Relaxed structures: Pm-3m PdCu3(100) on Pm-3m BaSnO3(100)

5 cells of PdCu3(100) on 4 of BaSnO3(100), with [02-1] along [010]; the film is strained by +0.6% and +0.6% in the plane and −0.7% along its normal. The learned potential PET-MAD placed the film on the substrate, for up to three pairs of terminations. DFT then relaxed up to 6 Å on each side of the interface, with the rest of the substrate held and the rest of the film rigid, and the same atoms of each slab alone.

The interface (20 Ba, 60 Cu, 60 O, 20 Pd and 20 Sn atoms), relaxed in r2SCAN+rVV10:
180
Lattice="8.2465 0 0 0 8.2465 0 0 0 48" pbc="T T F"
O 2.059 2.06 7.335
O 6.182 2.06 7.335
O 2.059 6.183 7.335
O 6.182 6.183 7.335
Ba 0.001 4.122 7.459
Ba 4.125 4.122 7.459
Ba 0.001 8.245 7.459
Ba 4.125 8.245 7.459
O 0 2.06 9.396
Sn 2.061 2.059 9.374
O 4.123 2.06 9.396
Sn 6.184 2.059 9.374
O 2.062 4.122 9.396
O 6.185 4.122 9.396
O 0 6.183 9.396
Sn 2.061 6.183 9.374
O 4.123 6.183 9.396
Sn 6.184 6.183 9.374
O 2.062 8.245 9.396
O 6.185 8.245 9.396
O 2.061 2.062 11.445
O 6.184 2.062 11.445
O 2.061 6.185 11.445
O 6.184 6.185 11.445
Ba 4.121 4.12 11.474
Ba 8.244 4.12 11.474
Ba 4.121 8.244 11.474
Ba 8.244 8.244 11.474
O 2.062 0 13.508
O 6.185 0 13.508
O 0 2.062 13.508
Sn 2.062 2.062 13.508
O 4.123 2.062 13.508
Sn 6.185 2.062 13.508
O 2.062 4.123 13.508
O 6.185 4.123 13.508
O 0 6.185 13.508
Sn 2.062 6.185 13.508
O 4.123 6.185 13.508
Sn 6.185 6.185 13.508
Ba 0 0 15.57
Ba 4.123 0 15.57
O 2.062 2.062 15.57
O 6.185 2.062 15.57
Ba 0 4.123 15.57
Ba 4.123 4.123 15.57
O 2.062 6.185 15.57
O 6.185 6.185 15.57
O 2.062 0 17.632
O 6.185 0 17.632
O 0 2.062 17.632
Sn 2.062 2.062 17.632
O 4.123 2.062 17.632
Sn 6.185 2.062 17.632
O 2.062 4.123 17.632
O 6.185 4.123 17.632
O 0 6.185 17.632
Sn 2.062 6.185 17.632
O 4.123 6.185 17.632
Sn 6.185 6.185 17.632
Ba 0 0 19.693
Ba 4.123 0 19.693
O 2.062 2.062 19.693
O 6.185 2.062 19.693
Ba 0 4.123 19.693
Ba 4.123 4.123 19.693
O 2.062 6.185 19.693
O 6.185 6.185 19.693
Sn 6.185 2.062 21.747
O 2.11 0.002 21.755
O 0.003 2.013 21.755
Sn 2.062 2.062 21.758
O 4.122 2.111 21.755
O 2.015 4.122 21.755
O 6.234 4.126 21.755
O 4.126 6.138 21.755
Sn 2.062 6.185 21.751
Sn 6.185 6.185 21.758
O 8.245 6.233 21.755
O 6.136 8.245 21.755
O 2.062 2.063 23.844
O 6.186 2.062 23.801
Ba 0.012 4.129 23.804
Ba 4.119 4.135 23.804
O 2.063 6.185 23.81
O 6.186 6.186 23.844
Ba 0.006 8.236 23.804
Ba 4.113 8.243 23.804
Sn 6.186 2.063 25.843
O 6.577 0.042 25.943
O 4.165 1.672 25.942
Sn 2.063 2.063 25.914
O 8.207 2.453 25.943
O 2.426 4.137 25.892
O 5.796 4.084 25.942
O 0.014 5.824 25.891
Sn 2.063 6.186 25.883
Sn 6.186 6.186 25.914
O 4.112 6.549 25.891
O 1.701 8.235 25.891
Cu 7.013 0.282 27.951
Cu 4.407 1.24 27.951
Cu 7.969 2.888 27.951
Cu 5.365 3.845 27.951
Cu 2.761 4.441 27.964
Cu 0.319 5.492 27.964
Cu 3.811 6.883 27.964
Cu 1.369 7.934 27.964
Cu 2.065 2.064 28.374
Cu 6.188 6.187 28.374
Cu 6.188 2.064 29.684
Pd 0.328 1.196 29.842
Pd 3.802 2.933 29.842
Pd 7.057 4.451 29.842
Pd 2.065 6.188 29.757
Pd 5.32 7.925 29.841
Cu 2.896 0.378 29.874
Cu 1.234 3.751 29.874
Cu 4.502 5.357 29.874
Cu 7.875 7.019 29.874
Cu 2.065 2.064 31.592
Cu 2.883 4.547 31.636
Cu 0.424 5.37 31.636
Cu 6.188 6.188 31.592
Cu 3.706 7.005 31.636
Cu 1.248 7.829 31.636
Cu 6.987 0.417 31.653
Cu 4.541 1.266 31.653
Cu 7.836 2.863 31.653
Cu 5.39 3.712 31.653
Cu 2.89 0.415 33.434
Pd 0.416 1.24 33.434
Cu 6.188 2.064 33.434
Pd 3.714 2.889 33.434
Cu 1.24 3.714 33.434
Pd 7.013 4.538 33.434
Cu 4.539 5.363 33.434
Pd 2.065 6.188 33.434
Cu 7.838 7.012 33.434
Pd 5.364 7.837 33.434
Cu 7.013 0.415 35.254
Cu 4.539 1.24 35.254
Cu 2.065 2.064 35.254
Cu 7.838 2.889 35.254
Cu 5.364 3.714 35.254
Cu 2.89 4.538 35.254
Cu 0.416 5.363 35.254
Cu 6.188 6.188 35.254
Cu 3.714 7.012 35.254
Cu 1.24 7.837 35.254
Cu 2.89 0.415 37.04
Pd 0.417 1.239 37.044
Cu 6.188 2.064 37.04
Pd 3.715 2.888 37.044
Cu 1.24 3.713 37.04
Pd 7.014 4.538 37.044
Cu 4.539 5.363 37.04
Pd 2.066 6.187 37.044
Cu 7.838 7.012 37.04
Pd 5.364 7.836 37.044
Cu 7.013 0.414 38.852
Cu 4.543 1.241 38.853
Cu 2.065 2.063 38.852
Cu 7.842 2.891 38.853
Cu 5.364 3.712 38.852
Cu 2.894 4.54 38.853
Cu 0.416 5.362 38.852
Cu 6.193 6.189 38.853
Cu 3.715 7.011 38.852
Cu 1.245 7.838 38.853
Cu 2.892 0.414 40.517
Cu 6.191 2.063 40.517
Cu 1.243 3.712 40.517
Cu 4.542 5.362 40.517
Cu 7.84 7.011 40.517
Pd 0.416 1.238 40.678
Pd 3.715 2.888 40.678
Pd 7.014 4.537 40.678
Pd 2.066 6.186 40.678
Pd 5.364 7.836 40.678

The strained slab of Pm-3m PdCu3(100) alone (60 Cu and 20 Pd atoms), relaxed in r2SCAN+rVV10:
80
Lattice="8.2465 0 0 0 8.2465 0 0 0 25.6" pbc="T T F"
Cu 7.016 0.415 6.503
Cu 4.541 1.239 6.503
Cu 2.065 2.064 6.502
Cu 7.837 2.889 6.505
Cu 5.364 3.715 6.504
Cu 2.893 4.54 6.502
Cu 0.416 5.363 6.503
Cu 6.188 6.188 6.503
Cu 3.717 7.011 6.503
Cu 1.244 7.839 6.503
Cu 2.891 0.415 8.258
Pd 0.418 1.24 8.256
Cu 6.19 2.067 8.256
Pd 3.714 2.888 8.255
Cu 1.242 3.714 8.256
Pd 7.014 4.541 8.256
Cu 4.54 5.365 8.26
Pd 2.066 6.188 8.254
Cu 7.84 7.014 8.256
Pd 5.366 7.839 8.256
Cu 7.015 0.42 10.066
Cu 4.542 1.242 10.067
Cu 2.066 2.067 10.068
Cu 7.839 2.892 10.065
Cu 5.367 3.717 10.066
Cu 2.891 4.539 10.065
Cu 0.419 5.364 10.066
Cu 6.189 6.19 10.066
Cu 3.716 7.015 10.065
Cu 1.244 7.839 10.066
Cu 2.894 0.418 11.855
Pd 0.42 1.243 11.855
Cu 6.193 2.068 11.855
Pd 3.719 2.893 11.855
Cu 1.245 3.717 11.855
Pd 7.017 4.542 11.855
Cu 4.543 5.366 11.855
Pd 2.069 6.191 11.855
Cu 7.842 7.016 11.855
Pd 5.368 7.84 11.855
Cu 7.017 0.418 13.675
Cu 4.543 1.243 13.675
Cu 2.069 2.068 13.675
Cu 7.842 2.893 13.675
Cu 5.368 3.717 13.675
Cu 2.894 4.542 13.675
Cu 0.42 5.366 13.675
Cu 6.193 6.191 13.675
Cu 3.719 7.016 13.675
Cu 1.245 7.84 13.675
Cu 2.894 0.418 15.461
Pd 0.421 1.242 15.465
Cu 6.192 2.067 15.461
Pd 3.719 2.892 15.465
Cu 1.245 3.717 15.461
Pd 7.018 4.541 15.465
Cu 4.543 5.366 15.461
Pd 2.07 6.19 15.465
Cu 7.842 7.015 15.461
Pd 5.369 7.84 15.465
Cu 7.018 0.417 17.273
Cu 4.548 1.245 17.274
Cu 2.07 2.067 17.273
Cu 7.846 2.894 17.274
Cu 5.368 3.716 17.273
Cu 2.898 4.543 17.274
Cu 0.42 5.365 17.273
Cu 6.197 6.192 17.274
Cu 3.719 7.014 17.273
Cu 1.249 7.842 17.274
Cu 2.896 0.417 18.938
Cu 6.195 2.066 18.938
Cu 1.247 3.716 18.938
Cu 4.546 5.365 18.938
Cu 7.844 7.014 18.938
Pd 0.42 1.242 19.099
Pd 3.719 2.891 19.099
Pd 7.018 4.54 19.099
Pd 2.07 6.19 19.099
Pd 5.368 7.839 19.099

The interface (20 Ba, 60 Cu, 60 O, 20 Pd and 20 Sn atoms), relaxed in r2SCAN+rVV10:
180
Lattice="8.2465 0 0 0 8.2465 0 0 0 48" pbc="T T F"
O 2.059 2.06 7.345
O 6.182 2.06 7.345
O 2.059 6.183 7.345
O 6.182 6.183 7.345
Ba 0.001 4.122 7.469
Ba 4.125 4.122 7.469
Ba 0.001 8.245 7.469
Ba 4.125 8.245 7.469
O 0 2.06 9.405
Sn 2.061 2.059 9.384
O 4.123 2.06 9.405
Sn 6.184 2.059 9.384
O 2.062 4.122 9.406
O 6.185 4.122 9.406
O 0 6.183 9.405
Sn 2.061 6.183 9.384
O 4.123 6.183 9.405
Sn 6.184 6.183 9.384
O 2.062 8.245 9.406
O 6.185 8.245 9.406
O 2.061 2.062 11.455
O 6.184 2.062 11.455
Ba 4.121 4.12 11.484
Ba 8.244 4.12 11.484
O 2.061 6.185 11.455
O 6.184 6.185 11.455
Ba 4.121 8.244 11.484
Ba 8.244 8.244 11.484
O 2.062 0 13.518
O 6.185 0 13.518
O 0 2.062 13.518
Sn 2.062 2.062 13.518
O 4.123 2.062 13.518
Sn 6.185 2.062 13.518
O 2.062 4.123 13.518
O 6.185 4.123 13.518
O 0 6.185 13.518
Sn 2.062 6.185 13.518
O 4.123 6.185 13.518
Sn 6.185 6.185 13.518
Ba 0 0 15.58
Ba 4.123 0 15.58
O 2.062 2.062 15.58
O 6.185 2.062 15.58
Ba 0 4.123 15.58
Ba 4.123 4.123 15.58
O 2.062 6.185 15.58
O 6.185 6.185 15.58
O 2.062 0 17.641
O 6.185 0 17.641
O 0 2.062 17.641
Sn 2.062 2.062 17.641
O 4.123 2.062 17.641
Sn 6.185 2.062 17.641
O 2.062 4.123 17.641
O 6.185 4.123 17.641
O 0 6.185 17.641
Sn 2.062 6.185 17.641
O 4.123 6.185 17.641
Sn 6.185 6.185 17.641
Ba 0 0 19.703
Ba 4.123 0 19.703
O 2.062 2.062 19.703
O 6.185 2.062 19.703
Ba 0 4.123 19.703
Ba 4.123 4.123 19.703
O 2.062 6.185 19.703
O 6.185 6.185 19.703
O 2.022 0.004 21.75
O 6.228 0.004 21.768
O 4.127 2.018 21.768
Sn 2.061 2.062 21.762
Sn 6.185 2.062 21.77
O 8.242 2.105 21.768
O 2.101 4.119 21.75
O 6.141 4.12 21.768
O 8.242 6.146 21.75
Sn 2.061 6.185 21.756
O 4.127 6.224 21.75
Sn 6.185 6.185 21.762
Ba 0.027 0.005 23.812
O 2.061 2.062 23.829
Ba 4.095 4.118 23.811
Ba 8.241 4.151 23.812
O 2.061 6.185 23.797
O 6.184 6.185 23.829
Ba 4.128 8.219 23.811
O 6.184 2.062 23.87
O 1.806 4.131 25.752
O 4.115 5.931 25.752
O 0.007 6.439 25.752
O 2.315 8.239 25.752
Sn 2.061 2.062 25.889
Sn 6.184 2.062 25.916
Sn 2.061 6.185 25.876
Sn 6.184 6.185 25.889
O 0.014 1.713 25.996
O 4.107 2.411 25.995
O 6.533 4.138 25.996
O 5.835 8.232 25.996
Pd 2.808 0.363 28.024
Cu 0.322 1.261 28.05
Cu 3.795 2.862 28.05
Pd 1.308 3.76 28.024
Cu 6.982 4.449 28.05
Pd 4.483 5.435 28.024
Pd 7.88 6.935 28.024
Cu 5.38 7.921 28.049
Pd 6.182 2.062 28.454
Cu 2.058 6.185 28.464
Cu 2.058 2.062 29.848
Cu 6.181 6.185 29.848
Cu 7.043 0.282 29.914
Cu 4.402 1.2 29.914
Cu 7.961 2.923 29.914
Cu 5.319 3.841 29.914
Cu 2.922 4.451 29.915
Cu 0.324 5.321 29.915
Cu 3.792 7.049 29.915
Cu 1.194 7.919 29.915
Pd 6.181 2.062 31.623
Cu 2.058 6.185 31.645
Pd 2.859 0.409 31.727
Cu 0.397 1.245 31.73
Cu 3.719 2.878 31.73
Pd 1.257 3.714 31.727
Cu 6.997 4.524 31.73
Pd 4.529 5.384 31.727
Pd 7.833 6.986 31.727
Cu 5.365 7.846 31.73
Cu 7.006 0.412 33.514
Cu 4.532 1.237 33.514
Cu 2.058 2.062 33.514
Cu 7.83 2.886 33.514
Cu 5.356 3.711 33.514
Cu 2.883 4.536 33.514
Cu 0.409 5.36 33.514
Cu 6.181 6.185 33.514
Cu 3.707 7.01 33.514
Cu 1.233 7.834 33.514
Pd 2.883 0.412 35.333
Cu 0.409 1.237 35.333
Pd 6.181 2.062 35.333
Cu 3.707 2.886 35.333
Pd 1.233 3.711 35.333
Cu 7.006 4.536 35.333
Pd 4.532 5.36 35.333
Cu 2.058 6.185 35.333
Pd 7.83 7.01 35.333
Cu 5.356 7.834 35.333
Cu 6.999 0.409 37.123
Cu 4.531 1.235 37.122
Cu 2.051 2.058 37.123
Cu 7.829 2.885 37.122
Cu 5.35 3.708 37.123
Cu 2.882 4.534 37.122
Cu 0.402 5.357 37.123
Cu 6.18 6.183 37.122
Cu 3.7 7.006 37.123
Cu 1.232 7.832 37.122
Pd 2.881 0.41 38.936
Cu 0.406 1.235 38.928
Pd 6.179 2.06 38.936
Cu 3.705 2.884 38.928
Pd 1.231 3.709 38.936
Cu 7.003 4.533 38.928
Pd 4.53 5.358 38.936
Cu 2.055 6.183 38.928
Pd 7.828 7.008 38.936
Cu 5.354 7.832 38.928
Cu 7.004 0.41 40.686
Cu 4.531 1.234 40.686
Cu 2.056 2.059 40.686
Cu 7.83 2.883 40.686
Cu 5.355 3.709 40.686
Cu 2.882 4.532 40.686
Cu 0.407 5.358 40.686
Cu 6.18 6.181 40.686
Cu 3.705 7.007 40.686
Cu 1.232 7.831 40.686

The strained slab of Pm-3m PdCu3(100) alone (60 Cu and 20 Pd atoms), relaxed in r2SCAN+rVV10:
80
Lattice="8.2465 0 0 0 8.2465 0 0 0 25.6" pbc="T T F"
Pd 2.878 0.412 6.502
Pd 6.176 2.062 6.502
Pd 1.228 3.711 6.502
Pd 4.527 5.36 6.502
Pd 7.826 7.009 6.502
Cu 0.403 1.236 6.629
Cu 3.702 2.886 6.63
Cu 7.001 4.535 6.631
Cu 2.053 6.184 6.63
Cu 5.352 7.834 6.63
Cu 7.001 0.413 8.307
Cu 4.527 1.237 8.307
Cu 2.052 2.061 8.307
Cu 7.826 2.886 8.307
Cu 5.351 3.711 8.308
Cu 2.878 4.535 8.307
Cu 0.404 5.36 8.308
Cu 6.176 6.185 8.308
Cu 3.703 7.01 8.307
Cu 1.229 7.834 8.307
Pd 2.878 0.413 10.129
Cu 0.404 1.237 10.123
Pd 6.177 2.062 10.129
Cu 3.703 2.886 10.123
Pd 1.229 3.711 10.129
Cu 7.001 4.536 10.123
Pd 4.527 5.361 10.129
Cu 2.054 6.185 10.123
Pd 7.826 7.01 10.129
Cu 5.352 7.835 10.123
Cu 7.002 0.413 11.926
Cu 4.528 1.238 11.926
Cu 2.054 2.062 11.926
Cu 7.826 2.887 11.926
Cu 5.352 3.712 11.926
Cu 2.878 4.536 11.926
Cu 0.404 5.361 11.926
Cu 6.177 6.186 11.926
Cu 3.703 7.01 11.926
Cu 1.229 7.835 11.926
Pd 2.878 0.413 13.746
Cu 0.404 1.238 13.746
Pd 6.177 2.062 13.746
Cu 3.703 2.887 13.746
Pd 1.229 3.712 13.746
Cu 7.002 4.536 13.746
Pd 4.528 5.361 13.746
Cu 2.054 6.186 13.746
Pd 7.826 7.01 13.746
Cu 5.352 7.835 13.746
Cu 6.995 0.41 15.535
Cu 4.527 1.236 15.535
Cu 2.047 2.059 15.535
Cu 7.825 2.885 15.535
Cu 5.346 3.708 15.535
Cu 2.877 4.534 15.535
Cu 0.398 5.357 15.535
Cu 6.176 6.184 15.535
Cu 3.696 7.007 15.535
Cu 1.228 7.833 15.535
Pd 2.876 0.411 17.348
Cu 0.402 1.235 17.341
Pd 6.175 2.06 17.348
Cu 3.701 2.885 17.341
Pd 1.227 3.71 17.348
Cu 6.999 4.534 17.341
Pd 4.526 5.359 17.348
Cu 2.051 6.183 17.341
Pd 7.824 7.008 17.348
Cu 5.35 7.833 17.341
Cu 7 0.411 19.098
Cu 4.527 1.234 19.098
Cu 2.052 2.06 19.098
Cu 7.825 2.883 19.098
Cu 5.351 3.709 19.098
Cu 2.877 4.533 19.098
Cu 0.403 5.359 19.098
Cu 6.176 6.182 19.098
Cu 3.701 7.008 19.098
Cu 1.228 7.831 19.098

The interface (20 Ba, 60 Cu, 60 O, 20 Pd and 20 Sn atoms), relaxed in r2SCAN+rVV10:
180
Lattice="8.2465 0 0 0 8.2465 0 0 0 48" pbc="T T F"
Sn 2.06 2.06 7.242
O 4.122 2.059 7.223
Sn 6.183 2.06 7.242
O 8.245 2.059 7.223
O 2.064 4.122 7.223
O 6.187 4.122 7.223
Sn 2.06 6.184 7.242
O 4.122 6.182 7.223
Sn 6.183 6.184 7.242
O 8.245 6.182 7.223
O 2.064 8.245 7.223
O 6.187 8.245 7.223
Ba 4.122 4.12 9.215
Ba 8.245 4.12 9.215
Ba 4.122 8.243 9.215
Ba 8.245 8.243 9.215
O 2.062 2.061 9.268
O 6.185 2.061 9.268
O 2.062 6.184 9.268
O 6.185 6.184 9.268
O 0.001 2.061 11.324
Sn 2.062 2.06 11.33
O 4.124 2.061 11.324
Sn 6.186 2.06 11.33
O 2.064 4.122 11.325
O 6.187 4.122 11.325
O 0.001 6.184 11.324
Sn 2.062 6.183 11.33
O 4.124 6.184 11.324
Sn 6.186 6.183 11.33
O 2.064 8.245 11.325
O 6.187 8.245 11.325
Ba 0 0 13.385
Ba 4.123 0 13.385
O 2.062 2.062 13.385
O 6.185 2.062 13.385
Ba 0 4.123 13.385
Ba 4.123 4.123 13.385
O 2.062 6.185 13.385
O 6.185 6.185 13.385
O 2.062 0 15.446
O 6.185 0 15.446
O 0 2.062 15.446
Sn 2.062 2.062 15.446
O 4.123 2.062 15.446
Sn 6.185 2.062 15.446
O 2.062 4.123 15.446
O 6.185 4.123 15.446
O 0 6.185 15.446
Sn 2.062 6.185 15.446
O 4.123 6.185 15.446
Sn 6.185 6.185 15.446
Ba 0 0 17.508
Ba 4.123 0 17.508
O 2.062 2.062 17.508
O 6.185 2.062 17.508
Ba 0 4.123 17.508
Ba 4.123 4.123 17.508
O 2.062 6.185 17.508
O 6.185 6.185 17.508
O 2.062 0 19.57
O 6.185 0 19.57
O 0 2.062 19.57
Sn 2.062 2.062 19.57
O 4.123 2.062 19.57
Sn 6.185 2.062 19.57
O 2.062 4.123 19.57
O 6.185 4.123 19.57
O 0 6.185 19.57
Sn 2.062 6.185 19.57
O 4.123 6.185 19.57
Sn 6.185 6.185 19.57
Ba 4.12 0.001 21.596
O 2.075 2.029 21.631
O 6.172 2.097 21.632
Ba 4.127 4.123 21.596
Ba 8.243 4.128 21.598
O 2.044 6.215 21.634
O 6.202 6.155 21.634
Ba 0.003 8.243 21.596
O 6.185 0.005 23.602
O 0 2.063 23.646
O 2.061 4.121 23.606
O 4.123 6.186 23.639
Sn 2.053 2.072 23.694
O 4.123 2.064 23.701
Sn 6.194 2.055 23.697
O 6.189 4.129 23.743
O 0 6.185 23.715
Sn 2.071 6.171 23.703
Sn 6.175 6.202 23.702
O 2.06 8.245 23.738
Ba 4.122 0.028 25.588
Ba 0.003 4.137 25.6
Ba 4.126 4.102 25.587
Ba 8.245 8.233 25.588
O 6.238 1.947 25.774
O 2.007 2.178 25.77
O 2.127 6.045 25.78
O 6.117 6.335 25.778
Cu 6.461 1.697 27.814
Cu 1.798 2.392 27.791
Cu 2.358 5.774 27.821
Cu 5.876 6.635 27.815
Cu 0.781 0.299 28.394
Cu 4.12 2.091 28.367
Cu 7.361 3.87 28.395
Cu 4.96 4.442 28.394
Cu 8.227 6.198 28.351
Cu 3.196 8.009 28.382
Pd 5.101 0.356 29.824
Pd 3.07 3.809 29.82
Pd 8.219 2.093 29.875
Cu 4.086 6.216 29.854
Cu 0.744 4.565 30.031
Cu 7.428 7.857 30.029
Cu 2.438 1.306 30.051
Cu 5.747 2.872 30.053
Pd 6.516 5.48 30.061
Pd 1.663 6.947 30.057
Cu 4.09 2.088 31.723
Cu 4.851 4.548 31.745
Cu 3.324 7.877 31.748
Cu 0.806 0.449 31.779
Cu 6.584 1.258 31.779
Cu 1.597 2.919 31.781
Cu 7.373 3.729 31.781
Cu 2.465 5.362 31.816
Cu 8.213 6.214 31.83
Cu 5.712 7.06 31.82
Pd 4.914 0.44 33.588
Cu 2.44 1.264 33.588
Pd 8.213 2.089 33.588
Cu 5.739 2.914 33.588
Pd 3.265 3.738 33.588
Cu 0.791 4.563 33.588
Pd 6.563 5.388 33.588
Cu 4.089 6.212 33.588
Pd 1.615 7.037 33.588
Cu 7.388 7.862 33.588
Cu 0.791 0.44 35.407
Cu 6.563 1.264 35.407
Cu 4.089 2.089 35.407
Cu 1.615 2.914 35.407
Cu 7.388 3.738 35.407
Cu 4.914 4.563 35.407
Cu 2.44 5.388 35.407
Cu 8.213 6.212 35.407
Cu 5.739 7.037 35.407
Cu 3.265 7.862 35.407
Pd 4.915 0.439 37.198
Cu 2.44 1.264 37.193
Pd 8.213 2.088 37.198
Cu 5.738 2.913 37.193
Pd 3.265 3.737 37.198
Cu 0.79 4.562 37.193
Pd 6.564 5.387 37.198
Cu 4.089 6.212 37.193
Pd 1.616 7.036 37.198
Cu 7.388 7.861 37.193
Cu 0.795 0.441 39.006
Cu 6.564 1.263 39.006
Cu 4.093 2.09 39.006
Cu 1.616 2.912 39.006
Cu 7.392 3.74 39.006
Cu 4.914 4.562 39.006
Cu 2.444 5.389 39.006
Cu 8.213 6.211 39.006
Cu 5.743 7.038 39.006
Cu 3.265 7.86 39.006
Cu 2.442 1.263 40.671
Cu 5.741 2.912 40.671
Cu 0.793 4.561 40.671
Cu 4.092 6.211 40.671
Cu 7.39 7.86 40.671
Pd 4.914 0.438 40.831
Pd 8.213 2.088 40.831
Pd 3.265 3.737 40.831
Pd 6.564 5.386 40.831
Pd 1.616 7.035 40.831
